Relaxed structures from a DFT study of Ta in place of Ga at the 180° domain wall on (10-10) in wurtzite GaN

They can include metastable forms and reference structures, such as a clean host or a free molecule. Learned potentials proposed many of the starting structures, and made any amorphous part.

The defect with the wall at one place (Ga107N108Ta, charge +2), relaxed in r2SCAN+rVV10:
216
Lattice="10.3488 0 0 0 9.5308 0 0.0003 1.5883 24.8542" pbc="T T T"
N 2.861 2.295 0.973
Ga 4.839 2.295 0.977
N 8.035 2.295 0.972
Ga 10.014 2.295 0.976
N 2.861 5.472 0.973
Ga 4.839 5.472 0.977
N 8.035 5.472 0.972
Ga 10.014 5.472 0.976
N 2.861 8.649 0.973
Ga 4.839 8.649 0.977
N 8.035 8.649 0.972
Ga 10.013 8.649 0.976
Ga 2.233 0.707 1.843
Ga 7.406 0.707 1.842
Ga 2.233 3.883 1.843
Ga 7.407 3.883 1.842
Ga 2.233 7.06 1.843
Ga 7.407 7.06 1.843
N 0.293 0.706 1.864
N 5.467 0.706 1.866
N 0.293 3.883 1.863
N 5.467 3.883 1.865
N 0.293 7.06 1.865
N 5.467 7.06 1.866
N 2.87 0.707 3.695
Ga 4.814 0.707 3.692
N 8.044 0.707 3.695
Ga 9.988 0.706 3.689
N 2.87 3.883 3.694
Ga 4.815 3.883 3.691
N 8.045 3.883 3.694
Ga 9.989 3.883 3.687
N 2.87 7.06 3.695
Ga 4.814 7.06 3.692
N 8.044 7.06 3.695
Ga 9.988 7.06 3.689
N 0.284 2.295 4.608
Ga 2.234 2.296 4.593
N 5.457 2.295 4.611
Ga 7.405 2.296 4.592
N 0.284 5.471 4.608
Ga 2.234 5.471 4.593
N 5.457 5.472 4.611
Ga 7.405 5.471 4.592
N 0.283 8.649 4.609
Ga 2.233 8.649 4.592
N 5.457 8.649 4.612
Ga 7.404 8.649 4.59
N 2.868 2.296 6.446
Ga 4.816 2.297 6.43
N 8.043 2.296 6.445
Ga 9.99 2.301 6.42
N 2.868 5.47 6.446
Ga 4.816 5.469 6.43
N 8.043 5.47 6.445
Ga 9.99 5.465 6.42
N 2.867 8.649 6.446
Ga 4.815 8.649 6.43
N 8.041 8.649 6.446
Ga 9.986 8.649 6.421
Ga 2.233 0.708 7.335
Ga 7.396 0.71 7.329
Ga 2.231 3.883 7.345
Ga 7.399 3.883 7.342
Ga 2.233 7.058 7.335
Ga 7.396 7.057 7.329
N 0.282 0.706 7.354
N 5.452 0.707 7.363
N 0.281 3.883 7.362
N 5.453 3.883 7.363
N 0.282 7.061 7.354
N 5.452 7.06 7.362
Ga 9.974 0.756 9.14
Ga 9.974 7.011 9.14
N 2.862 0.711 9.195
Ga 4.817 0.718 9.18
N 8.038 0.708 9.195
N 2.863 3.883 9.2
Ga 4.815 3.883 9.182
N 8.043 3.883 9.196
Ga 9.989 3.883 9.175
Ga 4.817 7.048 9.18
N 2.862 7.055 9.195
N 8.038 7.059 9.195
Ga 7.362 8.649 10.036
N 0.278 2.292 10.119
Ga 2.229 2.299 10.1
N 5.449 2.296 10.115
Ga 7.388 2.302 10.092
N 0.278 5.474 10.119
Ga 2.229 5.467 10.1
N 5.449 5.471 10.115
Ga 7.388 5.464 10.092
N 0.277 8.649 10.107
Ga 2.289 8.649 10.078
N 5.439 8.649 10.117
N 2.873 2.297 11.946
N 8.052 2.295 11.939
Ga 9.98 2.347 11.939
Ga 9.98 5.419 11.939
N 2.873 5.469 11.946
N 8.052 5.472 11.939
N 8.063 8.649 11.945
Ga 4.822 2.305 11.951
Ga 4.822 5.461 11.951
N 2.85 8.649 11.952
Ga 4.823 8.649 11.957
Ta 10.015 8.649 11.959
N 5.445 3.883 12.843
Ga 7.418 3.883 12.843
N 5.429 7.061 12.845
N 5.429 10.236 12.845
N 0.281 3.883 12.852
Ga 2.267 3.883 12.851
Ga 2.338 7.039 12.873
Ga 7.388 7.014 12.857
N 0.265 7.051 12.857
N 0.265 10.247 12.857
Ga 2.338 10.258 12.873
Ga 7.388 10.283 12.857
Ga 0.349 3.883 14.809
N 2.322 3.883 14.779
Ga 5.518 3.883 14.799
N 7.499 3.883 14.772
N 2.327 7.058 14.783
Ga 5.513 7.06 14.81
N 7.497 7.061 14.772
N 2.327 10.239 14.783
Ga 5.513 10.237 14.81
N 7.497 10.236 14.772
Ga 0.375 7.047 14.869
Ga 0.375 10.25 14.869
Ga 2.958 2.307 15.686
N 4.891 2.296 15.674
Ga 8.118 2.298 15.674
N 10.061 2.3 15.677
Ga 2.958 5.459 15.686
N 4.891 5.471 15.674
Ga 8.118 5.468 15.673
N 10.061 5.466 15.677
Ga 2.959 8.649 15.69
N 4.889 8.649 15.675
Ga 8.117 8.649 15.674
N 10.066 8.649 15.668
Ga 0.365 2.299 17.54
N 2.309 2.295 17.504
Ga 5.541 2.296 17.53
N 7.485 2.294 17.499
Ga 0.365 5.467 17.54
N 2.309 5.472 17.504
Ga 5.541 5.471 17.53
N 7.485 5.472 17.499
Ga 0.364 8.649 17.544
N 2.307 8.649 17.503
Ga 5.542 8.649 17.533
N 7.487 8.649 17.498
Ga 2.948 3.883 18.435
N 4.896 3.883 18.419
Ga 8.117 3.883 18.43
N 10.067 3.883 18.424
Ga 2.948 7.059 18.434
N 4.896 7.06 18.419
Ga 8.119 7.059 18.43
N 10.068 7.059 18.42
Ga 2.948 10.238 18.434
N 4.896 10.237 18.419
Ga 8.119 10.238 18.429
N 10.068 10.238 18.42
Ga 0.357 3.883 20.274
N 2.306 3.883 20.255
Ga 5.532 3.883 20.27
N 7.48 3.883 20.252
Ga 0.358 7.06 20.273
N 2.306 7.06 20.254
Ga 5.532 7.06 20.27
N 7.481 7.06 20.252
Ga 0.358 10.237 20.273
N 2.306 10.237 20.254
Ga 5.532 10.237 20.27
N 7.481 10.237 20.252
Ga 2.95 2.295 21.171
N 4.894 2.295 21.169
Ga 8.123 2.295 21.169
N 10.068 2.294 21.17
Ga 2.95 5.472 21.171
N 4.894 5.472 21.169
Ga 8.123 5.472 21.169
N 10.068 5.472 21.17
Ga 2.95 8.649 21.171
N 4.894 8.649 21.169
Ga 8.123 8.649 21.169
N 10.068 8.649 21.169
Ga 0.357 2.294 23.019
N 2.297 2.295 22.999
Ga 5.532 2.295 23.019
N 7.471 2.295 22.998
Ga 0.358 5.472 23.019
N 2.297 5.472 22.999
Ga 5.532 5.472 23.019
N 7.471 5.472 22.998
Ga 0.358 8.649 23.019
N 2.297 8.649 22.999
Ga 5.532 8.649 23.018
N 7.471 8.649 22.998
Ga 2.926 3.883 23.885
N 4.904 3.883 23.892
Ga 8.1 3.883 23.884
N 10.078 3.883 23.891
Ga 2.926 7.06 23.885
N 4.904 7.06 23.892
Ga 8.1 7.06 23.884
N 10.078 7.06 23.891
Ga 2.926 10.237 23.885
N 4.904 10.237 23.892
Ga 8.099 10.237 23.884
N 10.078 10.237 23.891

The defect with the wall at one place (Ga107N108Ta, charge +2), relaxed in r2SCAN+rVV10:
216
Lattice="10.3488 0 0 0 9.5308 0 0.0003 1.5883 24.8542" pbc="T T T"
N 2.862 2.295 0.972
Ga 4.841 2.295 0.977
N 8.037 2.295 0.972
Ga 10.015 2.295 0.976
N 2.862 5.472 0.972
Ga 4.841 5.472 0.977
N 8.037 5.472 0.972
Ga 10.015 5.472 0.976
N 2.862 8.649 0.972
Ga 4.841 8.649 0.978
N 8.037 8.649 0.973
Ga 10.015 8.649 0.976
Ga 2.235 0.706 1.843
Ga 7.408 0.706 1.843
Ga 2.235 3.883 1.842
Ga 7.408 3.883 1.842
Ga 2.235 7.06 1.843
Ga 7.408 7.06 1.843
N 0.295 0.706 1.864
N 5.469 0.706 1.866
N 0.295 3.883 1.863
N 5.469 3.883 1.865
N 0.295 7.06 1.865
N 5.469 7.06 1.866
N 2.871 0.706 3.695
Ga 4.816 0.707 3.692
N 8.045 0.707 3.695
Ga 9.99 0.706 3.689
N 2.872 3.883 3.694
Ga 4.816 3.883 3.691
N 8.046 3.883 3.695
Ga 9.99 3.883 3.687
N 2.871 7.06 3.695
Ga 4.816 7.06 3.692
N 8.045 7.06 3.695
Ga 9.99 7.06 3.689
N 0.285 2.295 4.607
Ga 2.235 2.296 4.592
N 5.458 2.295 4.611
Ga 7.407 2.296 4.592
N 0.285 5.472 4.608
Ga 2.235 5.471 4.592
N 5.458 5.472 4.611
Ga 7.407 5.471 4.592
N 0.284 8.649 4.609
Ga 2.234 8.649 4.591
N 5.458 8.649 4.612
Ga 7.406 8.649 4.591
N 2.868 2.296 6.445
Ga 4.816 2.297 6.429
N 8.044 2.296 6.446
Ga 9.99 2.301 6.419
N 2.868 5.47 6.445
Ga 4.816 5.469 6.429
N 8.044 5.47 6.446
Ga 9.99 5.465 6.419
N 2.867 8.649 6.445
Ga 4.815 8.649 6.429
N 8.041 8.649 6.447
Ga 9.986 8.649 6.421
Ga 2.234 0.708 7.335
Ga 7.396 0.71 7.331
Ga 2.231 3.883 7.344
Ga 7.399 3.883 7.345
Ga 2.234 7.058 7.335
Ga 7.396 7.057 7.331
N 0.282 0.706 7.354
N 5.452 0.706 7.363
N 0.28 3.883 7.362
N 5.453 3.883 7.364
N 0.282 7.061 7.354
N 5.452 7.06 7.363
Ga 9.97 0.757 9.138
Ga 9.97 7.009 9.138
N 2.86 0.712 9.193
Ga 4.815 0.718 9.178
N 8.036 0.708 9.197
N 2.862 3.883 9.197
Ga 4.812 3.883 9.18
N 8.04 3.883 9.199
Ga 9.985 3.883 9.171
Ga 4.815 7.049 9.178
N 2.86 7.054 9.193
N 8.036 7.059 9.197
Ga 7.366 8.649 10.046
N 0.275 2.293 10.118
Ga 2.231 2.301 10.103
N 5.446 2.296 10.116
Ga 7.388 2.302 10.101
N 0.275 5.473 10.118
Ga 2.23 5.466 10.103
N 5.446 5.471 10.116
Ga 7.388 5.464 10.101
N 0.275 8.649 10.109
Ga 2.292 8.649 10.079
N 5.439 8.649 10.118
N 2.861 2.3 11.946
Ga 4.817 2.304 11.945
N 8.037 2.295 11.948
Ga 9.973 2.349 11.932
Ga 9.973 5.418 11.932
N 2.861 5.466 11.946
Ga 4.817 5.462 11.944
N 8.037 5.472 11.948
N 2.837 8.649 11.95
Ga 4.818 8.649 11.952
N 8.067 8.649 11.95
Ta 10.016 8.649 11.954
N 0.282 3.883 12.879
Ga 2.234 3.883 12.875
N 5.448 3.883 12.87
Ga 7.387 3.883 12.874
Ga 2.293 7.037 12.883
Ga 7.365 7.012 12.895
N 0.28 7.051 12.875
N 5.441 7.062 12.869
N 0.28 10.246 12.875
N 5.441 10.235 12.869
Ga 2.292 10.261 12.883
Ga 7.365 10.285 12.895
N 2.878 3.883 14.698
Ga 4.819 3.883 14.727
N 8.051 3.883 14.695
Ga 9.987 3.883 14.735
N 2.876 7.059 14.706
Ga 4.822 7.059 14.74
N 8.049 7.06 14.697
N 2.876 10.238 14.706
Ga 4.821 10.239 14.74
N 8.049 10.237 14.698
Ga 9.974 7.046 14.805
Ga 9.974 10.251 14.805
N 0.28 2.303 15.6
Ga 2.263 2.302 15.61
N 5.447 2.296 15.596
Ga 7.42 2.304 15.608
N 0.28 5.463 15.6
Ga 2.263 5.464 15.61
N 5.447 5.47 15.596
Ga 7.42 5.462 15.608
N 0.276 8.649 15.596
Ga 2.262 8.649 15.61
N 5.443 8.649 15.598
Ga 7.414 8.649 15.607
N 2.326 2.296 17.532
N 7.499 2.295 17.529
N 2.326 5.471 17.532
N 7.499 5.472 17.529
N 2.326 8.649 17.53
N 7.499 8.649 17.528
Ga 0.351 2.298 17.569
Ga 5.518 2.295 17.558
Ga 0.351 5.468 17.569
Ga 5.518 5.471 17.558
Ga 0.353 8.649 17.572
Ga 5.518 8.649 17.562
Ga 2.954 3.883 18.427
N 4.891 3.883 18.425
Ga 8.124 3.883 18.424
N 10.064 3.883 18.427
Ga 2.953 7.059 18.425
N 4.89 7.06 18.425
Ga 8.124 7.06 18.423
N 10.065 7.059 18.423
Ga 2.953 10.238 18.425
N 4.89 10.237 18.425
Ga 8.124 10.237 18.423
N 10.065 10.238 18.423
Ga 0.365 3.883 20.28
N 2.311 3.883 20.254
Ga 5.54 3.883 20.277
N 7.485 3.883 20.252
Ga 0.365 7.06 20.279
N 2.31 7.06 20.252
Ga 5.54 7.06 20.277
N 7.485 7.06 20.252
Ga 0.365 10.237 20.279
N 2.31 10.237 20.252
Ga 5.54 10.237 20.277
N 7.485 10.237 20.251
Ga 2.952 2.295 21.169
N 4.897 2.295 21.17
Ga 8.125 2.295 21.168
N 10.071 2.294 21.17
Ga 2.952 5.472 21.169
N 4.897 5.472 21.17
Ga 8.125 5.472 21.168
N 10.071 5.472 21.171
Ga 2.952 8.649 21.168
N 4.897 8.649 21.17
Ga 8.125 8.649 21.168
N 10.071 8.649 21.169
Ga 0.361 2.294 23.021
N 2.3 2.295 22.999
Ga 5.535 2.295 23.02
N 7.474 2.295 22.998
Ga 0.361 5.472 23.021
N 2.3 5.472 22.999
Ga 5.535 5.472 23.02
N 7.474 5.472 22.998
Ga 0.361 8.649 23.02
N 2.3 8.649 22.998
Ga 5.535 8.649 23.02
N 7.474 8.649 22.998
Ga 2.928 3.883 23.884
N 4.907 3.883 23.892
Ga 8.102 3.883 23.884
N 10.081 3.883 23.891
Ga 2.928 7.06 23.884
N 4.907 7.06 23.892
Ga 8.102 7.06 23.884
N 10.081 7.06 23.891
Ga 2.928 10.237 23.884
N 4.907 10.237 23.892
Ga 8.102 10.237 23.884
N 10.081 10.237 23.891
